Relaxed structures from a DFT study of randomly placed Ir atoms on Al sites in IrAl (Pm-3m); 6.1 per 100 lattice sites, or 12% of the Al sites

They can include metastable forms, forms that only their symmetry keeps from distorting, and reference structures, such as a clean host or a free molecule. Many lattices were held, and may come from another functional. Learned potentials proposed many of the starting structures, and made any amorphous part.

A periodic cell (93 Al and 119 Ir atoms), relaxed in PBEsol with the lattice free:
212
Lattice="-0.0114 -12.2339 6.0566 2.94 -6.128 -12.1407 14.6686 3.0709 3.0244" pbc="T T T"
Ir 4.339 -7.603 -10.659
Ir 8.794 -6.186 -9.147
Ir 3.011 -12.102 -9.037
Ir 5.811 -6.198 -8.957
Ir 11.756 -6.132 -9.033
Ir 2.946 -9.112 -8.924
Ir 5.846 -9.076 -8.897
Ir 2.925 -6.185 -8.841
Al 7.316 -4.654 -7.725
Al 10.302 -4.62 -7.691
Al 10.29 -7.603 -7.55
Al 4.391 -4.591 -7.599
Al 13.26 -4.562 -7.623
Al 16.311 -4.473 -7.634
Ir 4.714 -13.744 -7.484
Al 10.325 -10.555 -7.463
Al 7.342 -7.59 -7.512
Al 13.238 -7.601 -7.517
Al 4.333 -10.567 -7.427
Al 7.351 -10.406 -7.351
Al 4.394 -7.628 -7.417
Ir 8.761 -3.124 -6.424
Ir 5.933 -3.039 -6.354
Ir 5.83 -15.724 -6.196
Ir 2.952 -15.345 -6.181
Ir 11.726 -12.148 -6.065
Ir 8.804 -6.065 -6.136
Ir 2.963 -3.099 -6.13
Ir 11.731 -3.14 -6.135
Ir 2.957 -12.178 -6.026
Ir 8.807 -11.912 -5.975
Ir 11.772 -9.091 -5.988
Ir 14.701 -9.114 -6.022
Ir 2.924 -6.093 -5.976
Ir 5.892 -6.073 -6.01
Ir 11.747 -6.082 -6.048
Ir 14.699 -6.075 -6.028
Ir 14.677 -3.096 -6.021
Ir 5.897 -11.899 -5.94
Ir 2.894 -9.126 -5.93
Ir 5.859 -9.012 -5.893
Ir 8.851 -8.989 -5.944
Ir 7.283 -13.848 -4.86
Al 4.581 -13.813 -4.758
Al 10.098 -13.825 -4.799
Al 4.26 -17.126 -4.67
Al 7.239 -17.08 -4.631
Al 13.197 -13.734 -4.644
Al 1.432 -4.607 -4.607
Al 13.186 -4.581 -4.553
Al 4.538 -4.506 -4.579
Al 10.135 -4.534 -4.595
Ir 7.391 -4.389 -4.583
Al 10.131 -1.694 -4.619
Al 13.164 -1.595 -4.627
Al 16.121 -1.506 -4.587
Al 13.218 -10.693 -4.524
Al 4.381 -10.631 -4.461
Al 16.22 -10.645 -4.543
Al 4.391 -7.579 -4.459
Al 13.232 -7.583 -4.519
Al 16.143 -7.611 -4.497
Al 7.367 -7.504 -4.48
Al 10.285 -7.504 -4.5
Al 16.105 -4.571 -4.451
Ir 7.501 -1.807 -4.539
Al 10.286 -10.621 -4.409
Al 7.413 -10.544 -4.394
Ir 8.779 -15.462 -3.254
Ir 5.824 -15.482 -3.246
Ir 11.753 -15.344 -3.153
Ir 14.682 -15.316 -3.221
Ir 2.962 -3.133 -3.169
Ir 2.943 -15.291 -3.103
Ir 8.819 -12.327 -3.121
Ir 11.726 -12.309 -3.103
Ir 2.938 -12.236 -3.057
Ir 14.71 -12.239 -3.093
Ir 5.907 -12.113 -3.067
Ir 2.917 -6.1 -3.071
Ir 11.662 -3.134 -3.076
Ir 2.905 -9.176 -2.986
Ir 14.673 -9.156 -3.02
Ir 5.876 -9.102 -2.963
Ir 11.743 -9.048 -3.001
Ir 8.836 -8.944 -2.969
Ir 5.894 -6.059 -3.019
Ir 11.743 -6.054 -3.011
Ir 14.659 -6.087 -2.982
Ir 14.607 -3.069 -3.005
Ir 8.788 -6.033 -2.913
Ir 5.96 -3.106 -2.805
Ir 8.789 -3.239 -2.741
Al 7.285 -13.843 -1.856
Al 10.28 -13.88 -1.731
Al 4.427 -13.77 -1.679
Al 1.44 -1.672 -1.747
Ir 10.188 -1.323 -1.687
Ir 16.3 -13.979 -1.624
Al 13.289 -13.844 -1.627
Al 16.173 -10.738 -1.58
Al 1.441 -4.615 -1.593
Al 4.426 -1.572 -1.621
Al 12.974 -1.507 -1.614
Al 4.396 -10.718 -1.491
Al 7.478 -10.661 -1.499
Ir 10.185 -10.698 -1.467
Al 13.092 -10.728 -1.542
Al 4.373 -7.664 -1.529
Al 1.453 -7.612 -1.523
Al 7.311 -7.57 -1.47
Al 13.222 -7.587 -1.493
Al 16.122 -7.649 -1.474
Al 10.28 -7.504 -1.459
Al 4.39 -4.593 -1.542
Al 13.164 -4.559 -1.472
Al 16.106 -4.552 -1.472
Al 7.505 -1.459 -1.521
Al 1.426 -10.738 -1.378
Al 10.305 -4.597 -1.356
Al 7.316 -4.615 -1.317
Ir 2.869 -0.187 -0.281
Ir 8.771 -12.518 -0.232
Ir 11.717 -12.46 -0.186
Ir 2.959 -6.125 -0.163
Ir 2.896 -3.074 -0.21
Ir 2.933 -12.368 -0.067
Ir 5.929 -12.301 -0.114
Ir 14.681 -12.283 -0.112
Ir 5.788 -6.154 -0.09
Ir 14.579 -0.157 -0.126
Ir 5.839 -9.157 -0.009
Ir 14.663 -9.18 -0.043
Ir 2.935 -9.136 0.018
Ir 11.733 -8.976 -0.02
Ir 8.779 -8.913 0.019
Ir 14.67 -6.106 0.042
Ir 14.634 -3.067 -0.022
Ir 5.814 -3.033 0.038
Ir 5.877 -0.153 -0.037
Ir 11.759 -6.056 0.094
Ir 11.716 -3.068 0.104
Ir 8.761 -6.047 0.165
Ir 8.82 -3.063 0.159
Ir 11.651 -0.219 0.218
Ir 8.852 -0.142 0.245
Al 10.229 -10.636 1.169
Al 7.314 -10.662 1.346
Al 13.153 -10.727 1.326
Al 1.443 -13.927 1.383
Al 4.569 -13.882 1.425
Al 4.395 -10.814 1.381
Al 16.123 -10.767 1.411
Al 13.123 1.446 1.362
Ir 1.285 -10.756 1.455
Ir 4.294 -4.62 1.515
Al 4.215 -1.584 1.496
Al 7.352 1.439 1.461
Al 10.305 1.537 1.453
Al 10.241 -7.561 1.611
Al 13.27 -7.624 1.617
Al 7.185 -4.569 1.586
Al 10.259 -4.569 1.626
Al 1.584 -4.458 1.557
Al 13.213 -4.528 1.57
Al 7.284 -1.588 1.575
Al 13.226 -1.576 1.581
Al 7.111 -7.56 1.736
Al 1.723 -7.448 1.689
Al 10.273 -1.601 1.698
Ir 4.378 -7.375 1.852
Ir 11.615 -12.183 2.632
Ir 8.841 -12.037 2.66
Ir 2.954 -12.426 2.817
Ir 5.96 -12.336 2.939
Ir 14.58 -12.34 2.925
Ir 14.626 -9.425 2.945
Ir 14.693 0.003 2.889
Ir 2.974 -9.384 2.957
Ir 5.81 -9.418 3.017
Ir 11.681 -9.154 2.966
Ir 8.764 -9.146 3.009
Ir 11.762 -6.061 3.095
Ir 8.741 -6.021 3.116
Ir 14.718 -5.847 3.1
Ir 5.835 -2.959 3.131
Ir 8.801 -3.025 3.14
Ir 11.757 -3.031 3.148
Ir 14.705 -2.955 3.076
Ir 11.784 0.019 3.128
Ir 3.016 -5.752 3.413
Ir 5.772 -5.766 3.361
Al 1.359 -10.838 4.226
Al 4.385 -10.951 4.414
Al 12.957 -10.877 4.452
Al 7.491 -10.846 4.506
Al 10.185 -7.593 4.523
Al 13.34 -7.619 4.51
Ir 10.302 -10.939 4.569
Ir 7.053 -7.646 4.61
Al 10.277 -4.547 4.62
Al 13.257 -4.458 4.616
Al 13.3 -1.421 4.609
Al 4.392 -7.69 4.665
Ir 14.599 -9.489 5.812
Ir 11.686 -9.042 5.92
Ir 5.806 -9.546 5.953
Ir 8.806 -9.196 6.003
Ir 11.782 -6.029 6.05
Ir 14.785 -5.847 6.028
Al 13.242 -7.608 7.418
Ir 14.641 -9.291 8.678

A periodic cell (93 Al and 119 Ir atoms), relaxed in PBEsol with the lattice free:
212
Lattice="-3.2081 11.6357 5.8323 3.2071 -5.8318 11.6925 16.0112 2.9008 -0.0003" pbc="T T T"
Ir 16.002 2.929 0.041
Al 4.901 1.467 1.388
Al 7.879 1.459 1.43
Al 8.035 4.388 1.444
Al 1.643 1.609 1.462
Al 14.332 4.318 1.514
Ir 11.166 1.324 1.593
Al 11.184 4.204 1.569
Ir 3.371 5.826 2.84
Ir 3.265 0.043 2.858
Ir 6.33 -0.022 2.935
Ir -0.215 2.917 2.9
Ir 6.431 2.92 2.93
Ir 9.401 2.873 2.92
Ir 16.117 2.923 2.928
Ir 3.473 2.962 2.86
Ir -0.137 5.808 2.878
Ir 6.496 5.85 2.896
Ir 12.959 2.812 2.966
Ir 9.578 5.819 2.961
Ir 12.702 5.756 3.004
Al 11.094 1.443 4.224
Al 1.635 4.358 4.172
Al 1.62 7.281 4.228
Al 1.728 -1.427 4.308
Al 1.69 1.549 4.258
Al 4.833 7.291 4.345
Al 4.776 -1.452 4.362
Al 4.834 1.46 4.375
Al 14.43 4.255 4.441
Al 4.864 4.396 4.358
Al 7.96 4.366 4.414
Al 11.091 4.373 4.437
Al 14.404 7.236 4.396
Al -1.601 7.26 4.394
Al 7.97 7.293 4.403
Al 14.529 1.339 4.458
Al 7.916 1.409 4.48
Al 11.186 10.085 4.516
Al 8.014 10.218 4.462
Al 11.16 7.244 4.604
Ir 12.585 0.053 5.732
Ir 3.145 11.643 5.735
Ir 3.243 0.039 5.802
Ir 16.318 -0.031 5.799
Ir 0.128 2.893 5.773
Ir 3.246 2.939 5.799
Ir 16.318 2.894 5.812
Ir 0.121 5.816 5.763
Ir 3.211 5.826 5.775
Ir 6.317 5.82 5.845
Ir 3.162 8.735 5.767
Ir 0.072 8.752 5.772
Ir 0.049 11.683 5.785
Ir 6.268 -0.043 5.903
Ir 9.621 -0.04 5.879
Ir 6.353 2.888 5.878
Ir 9.48 2.902 5.865
Ir 12.529 2.909 5.853
Ir 9.398 5.845 5.918
Ir 12.94 5.806 5.888
Ir 6.297 8.749 5.853
Ir 9.421 8.704 5.916
Ir 12.983 8.674 5.899
Ir 6.215 11.644 5.88
Ir 9.773 11.62 5.917
Ir 12.864 11.599 5.868
Ir 14.432 1.483 6.982
Al 14.479 4.214 7.149
Al 1.659 4.36 7.234
Al 14.59 7.219 7.232
Al -1.469 7.28 7.236
Al 1.648 7.276 7.235
Al -1.545 10.236 7.245
Al 1.622 10.202 7.225
Al 11.376 -1.459 7.265
Al 4.648 -1.437 7.327
Al 1.697 1.463 7.286
Al 4.734 1.488 7.328
Al 11.146 1.539 7.34
Al 7.878 4.329 7.318
Al 4.747 4.36 7.336
Al 4.714 7.274 7.298
Al 7.808 7.301 7.319
Al 4.659 10.162 7.279
Al 7.914 10.331 7.339
Al 1.685 -1.48 7.38
Al 7.952 1.297 7.373
Al 11.161 4.503 7.408
Ir 11.212 7.264 7.41
Al 11.276 9.986 7.43
Al 11.342 13.049 7.357
Ir 7.995 -1.552 7.451
Ir 9.907 -2.882 8.735
Ir 12.888 0.032 8.695
Ir 15.913 -0.031 8.707
Ir 0.112 2.868 8.705
Ir 12.925 2.919 8.716
Ir 16.049 2.859 8.68
Ir 0.115 5.813 8.708
Ir 9.343 5.827 8.748
Ir 13.096 5.785 8.724
Ir 0.085 8.743 8.692
Ir 9.356 8.74 8.729
Ir 13.114 8.689 8.738
Ir 9.784 11.616 8.732
Ir 3.204 -2.927 8.849
Ir 6.111 -2.882 8.79
Ir 6.131 -0.051 8.812
Ir 9.884 -0.068 8.754
Ir 3.207 0.017 8.834
Ir 3.161 2.932 8.809
Ir 6.305 2.882 8.804
Ir 9.426 2.908 8.763
Ir 3.166 5.804 8.78
Ir 6.254 5.804 8.781
Ir 3.158 8.709 8.78
Ir 6.203 8.73 8.796
Ir 6.07 11.625 8.762
Ir 13.035 11.599 8.753
Ir 8.039 -1.411 10.024
Al 11.268 7.27 10.041
Al 8.002 1.265 10.148
Al 14.553 4.312 10.147
Al 7.88 10.239 10.118
Al 11.418 -1.462 10.204
Al 14.415 -1.51 10.24
Al 14.442 1.416 10.154
Ir 17.523 1.4 10.232
Al 11.302 1.609 10.199
Al 1.535 4.338 10.211
Al 7.885 4.34 10.171
Ir 11.25 4.401 10.246
Al 14.562 7.237 10.181
Al 1.565 7.278 10.206
Al 7.875 7.318 10.159
Ir 11.271 10.111 10.228
Al 14.55 10.153 10.178
Al 17.503 -1.439 10.254
Al 1.552 1.366 10.255
Al 4.765 -4.329 10.369
Al 4.73 1.53 10.389
Al 4.721 10.108 10.394
Al 4.722 -1.488 10.457
Ir 4.753 4.372 10.484
Al 4.739 7.199 10.454
Ir 9.712 -2.892 11.608
Ir 9.833 -0.017 11.606
Ir 9.447 2.914 11.575
Ir 13.046 2.936 11.645
Ir 9.471 5.818 11.576
Ir 13.069 5.765 11.63
Ir 9.535 8.707 11.551
Ir 13.023 8.667 11.644
Ir 12.791 -2.953 11.719
Ir 6.621 -2.87 11.689
Ir 15.86 -0.063 11.735
Ir 6.412 -0.034 11.709
Ir 12.869 -0.008 11.71
Ir 15.931 2.848 11.733
Ir 6.543 2.9 11.736
Ir -0.025 5.797 11.698
Ir 15.998 5.766 11.706
Ir 0.004 8.73 11.659
Ir 16.052 -2.983 11.759
Ir 2.995 -2.911 11.771
Ir 3.07 -0.034 11.774
Ir 2.945 2.932 11.757
Ir 2.891 5.791 11.768
Ir 6.605 5.817 11.765
Ir 2.973 8.725 11.772
Ir 6.54 8.723 11.773
Ir 11.229 4.351 12.889
Al 11.221 10.243 12.878
Al 8.183 -1.406 13.037
Al 11.278 7.193 12.975
Al 8.122 1.393 13.099
Al 11.263 1.567 13.055
Ir 4.783 4.442 13.097
Ir 4.816 -1.579 13.204
Al 1.469 1.397 13.208
Al 14.381 1.396 13.242
Al 17.44 1.412 13.182
Al 4.776 1.477 13.166
Al 1.408 4.324 13.226
Al 8.154 4.347 13.165
Al 14.421 4.336 13.232
Al 14.419 7.239 13.207
Al 1.425 7.264 13.189
Ir 4.761 7.264 13.191
Al 8.183 7.283 13.166
Al 14.417 10.149 13.195
Ir 6.633 5.815 14.536
Ir 3.037 2.914 14.584
Ir 6.548 2.913 14.551
Ir 9.697 2.921 14.609
Ir 12.799 2.905 14.644
Ir 2.937 5.807 14.581
Ir 9.744 5.791 14.62
Ir 12.797 5.772 14.634
Ir 9.789 8.7 14.552
Ir 12.779 8.683 14.601
Ir 15.915 2.853 14.702
Ir -0.104 5.806 14.686
Ir 15.922 5.767 14.688
Al 4.82 7.331 15.836
Al 4.793 4.399 15.865
Al 8.033 4.347 16.042
Al 8.101 7.266 16.035
Al 1.554 4.358 16.132
Al 14.387 7.241 16.122
Al 11.249 7.194 16.213

A periodic cell (93 Al and 119 Ir atoms), relaxed in PBEsol with the lattice free:
212
Lattice="-0.0011 -5.8329 12.7934 -8.7528 8.7338 6.3895 -11.6826 -8.7457 -3.1949" pbc="T T T"
Ir -11.568 -8.673 -3.072
Al -13.023 -7.091 -1.667
Al -10.167 -7.152 -1.458
Ir -11.735 -8.668 -0.117
Ir -14.603 -5.833 -0.125
Ir -8.784 -5.775 0.197
Ir -8.814 -2.875 0.221
Ir -11.733 -5.79 0.271
Ir -11.712 -2.942 0.314
Ir -5.956 -2.896 0.324
Al -1.415 -1.412 1.484
Al -16.067 -4.459 1.633
Al -13.159 -1.421 1.646
Al -4.395 -1.418 1.575
Ir -13.311 -7.405 1.676
Al -10.334 -7.316 1.705
Al -4.379 -4.33 1.685
Al -10.272 -1.364 1.735
Al -13.242 -4.431 1.769
Al -10.262 -4.355 1.789
Al -7.4 -4.339 1.796
Al -7.423 -1.393 1.778
Ir -2.893 0.111 2.866
Ir -2.876 -2.806 3.026
Ir -14.666 0.083 2.961
Ir -5.803 0.1 3.085
Ir -5.833 2.933 3.082
Ir -8.814 -8.747 3.238
Ir -5.836 -2.822 3.239
Ir -8.807 -5.818 3.319
Ir -5.859 -5.81 3.264
Ir -17.48 -2.873 3.251
Ir -14.638 -2.867 3.28
Ir -11.716 -2.854 3.346
Ir -11.725 0.087 3.296
Ir -11.786 -8.757 3.419
Ir -11.741 -5.845 3.365
Ir -8.794 -2.858 3.36
Ir -17.498 0.08 3.367
Ir -8.78 0.079 3.352
Ir -8.788 2.959 3.424
Ir -14.625 -5.866 3.468
Al -10.27 -10.262 4.738
Al -4.336 -4.302 4.669
Al -10.241 -7.302 4.84
Al -7.286 -7.312 4.797
Al -10.259 -4.347 4.849
Al -7.281 -4.336 4.809
Al -18.894 -1.403 4.849
Al -13.236 -1.331 4.823
Al -7.193 -1.337 4.844
Ir -1.578 -1.253 4.797
Ir -4.238 -1.212 4.762
Ir -4.275 1.414 4.829
Ir -15.869 1.563 4.838
Al -13.333 1.585 4.822
Ir -13.468 4.432 4.808
Al -7.186 4.373 4.849
Al -13.24 -10.364 4.935
Al -16.063 -4.291 4.891
Al -13.181 -4.313 4.873
Al -10.25 -1.387 4.869
Al -15.992 -1.283 4.862
Al -10.25 1.488 4.912
Al -7.13 1.489 4.862
Al -13.151 -7.292 4.983
Al -10.222 4.367 4.978
Ir -11.675 -11.794 6.238
Ir -8.759 -8.808 6.27
Ir -8.753 -5.831 6.327
Ir -5.78 -5.813 6.254
Ir -5.752 -2.914 6.261
Ir -2.939 -2.92 6.253
Ir -11.65 -8.81 6.377
Ir -11.675 -5.828 6.423
Ir -11.69 -2.898 6.411
Ir -8.729 -2.904 6.378
Ir -0.117 -2.918 6.407
Ir -11.716 0.023 6.437
Ir -8.714 0.01 6.429
Ir -11.725 5.819 6.445
Ir -8.669 5.853 6.437
Ir -14.619 -8.805 6.496
Ir -14.602 -5.813 6.501
Ir -17.529 -2.877 6.46
Ir -14.616 -2.883 6.467
Ir -17.523 0.052 6.54
Ir -11.734 2.935 6.484
Ir -8.691 2.915 6.46
Ir -14.634 0.041 6.646
Ir -5.746 -0.022 6.641
Ir -5.769 2.911 6.583
Ir -14.655 2.959 6.724
Ir -2.952 -0.024 6.783
Al -10.129 -10.4 7.849
Al -7.259 -7.332 7.768
Al -13.064 -10.286 7.932
Al -10.179 -7.338 7.885
Al -10.181 -4.4 7.942
Al -7.165 -4.363 7.89
Al -10.191 -1.48 7.942
Al -10.204 1.464 7.949
Al -10.182 4.389 7.942
Al -16.067 -7.338 8.017
Al -13.102 -7.338 7.966
Al -1.608 -4.58 7.99
Al -16.075 -4.389 8.021
Al -13.124 -4.404 7.998
Ir -4.182 -4.409 7.991
Al -7.223 -1.551 7.993
Al -16.101 -1.455 8.046
Al -13.137 -1.481 8
Al -19.128 -1.404 8.018
Al -7.267 1.452 8.035
Al -7.247 4.419 8.023
Al -4.35 -1.71 8.129
Al -16.136 1.472 8.125
Al -13.145 1.473 8.057
Al -4.392 1.456 8.202
Ir -5.753 -8.756 9.2
Ir -8.696 -8.776 9.346
Ir -5.822 -5.964 9.349
Ir -11.589 -8.812 9.357
Ir -8.686 -5.921 9.352
Ir -11.597 -11.638 9.505
Ir -14.542 -8.803 9.468
Ir -17.534 -5.888 9.496
Ir -11.624 -5.91 9.525
Ir -11.659 -2.98 9.48
Ir -8.713 -3 9.474
Ir -17.557 -2.929 9.508
Ir -11.673 -0.031 9.475
Ir -8.729 -0.036 9.472
Ir -11.652 2.932 9.504
Ir -8.736 2.945 9.511
Ir -8.77 5.904 9.5
Ir -14.557 -5.897 9.556
Ir -14.592 -2.962 9.555
Ir -5.842 -0.067 9.642
Ir -14.604 -0.034 9.619
Ir -8.755 -11.629 9.727
Ir -5.82 -3.056 9.729
Ir -5.842 2.932 9.653
Ir -2.916 -5.912 9.883
Ir -2.953 -3.045 9.868
Al -19.086 -4.499 11.009
Al -10.183 -1.542 10.976
Al -10.19 1.435 10.975
Al -16.007 -7.396 11.132
Al -16.023 -4.461 11.068
Al -13.087 -4.481 11.125
Al -10.147 -4.524 11.093
Al -16.035 -1.502 11.124
Al -13.126 -1.529 11.089
Al -7.303 -1.533 11.124
Al -13.13 1.427 11.092
Al -7.29 1.426 11.12
Al -10.208 4.466 11.056
Ir -12.966 -10.117 11.226
Al -7.274 -10.144 11.219
Al -13.029 -7.482 11.193
Al -10.105 -7.382 11.155
Ir -7.258 -7.394 11.151
Ir -4.668 -7.424 11.221
Al -7.323 -4.601 11.154
Al -4.41 -1.515 11.246
Al -7.348 4.408 11.169
Al -10.29 -10.155 11.28
Al -4.505 -4.534 11.293
Al -1.323 -4.419 11.252
Ir -17.558 -5.901 12.467
Ir -17.538 -3.022 12.456
Ir -11.611 -2.954 12.537
Ir -11.594 -0.055 12.452
Ir -8.819 -0.045 12.507
Ir -11.633 2.896 12.465
Ir -14.569 -2.986 12.643
Ir -8.795 -2.946 12.586
Ir -8.819 2.854 12.556
Ir -14.577 -5.907 12.676
Ir -14.539 -0.053 12.66
Ir -11.652 -5.877 12.751
Ir -2.931 -5.833 12.781
Ir -5.913 -2.93 12.78
Ir -2.874 -2.889 12.766
Ir -5.876 -0.043 12.761
Ir -14.617 -8.808 12.943
Ir -8.789 -5.858 12.926
Ir -5.97 -5.881 12.968
Al -16.221 -4.404 14.23
Al -16.092 -1.568 14.19
Al -16.133 -7.258 14.328
Ir -18.824 -4.423 14.323
Al -13.063 -4.352 14.282
Al -4.405 -4.289 14.259
Al -12.881 -1.479 14.258
Al -4.34 -1.421 14.341
Al -7.489 1.355 14.308
Al -12.873 1.483 14.259
Al -18.887 -7.159 14.379
Al -7.447 -4.266 14.423
Al -10.256 -4.208 14.421
Al -7.488 -1.455 14.379
Ir -10.213 -1.382 14.377
Ir -10.271 1.292 14.358
Ir -14.589 -2.9 15.652
Ir -5.872 -0.028 15.919
Ir -8.784 2.869 15.961
Ir -11.67 -2.858 16.205
Ir -11.627 -0.033 16.242
Ir -8.804 -0.009 16.224
Al -10.137 1.482 17.738
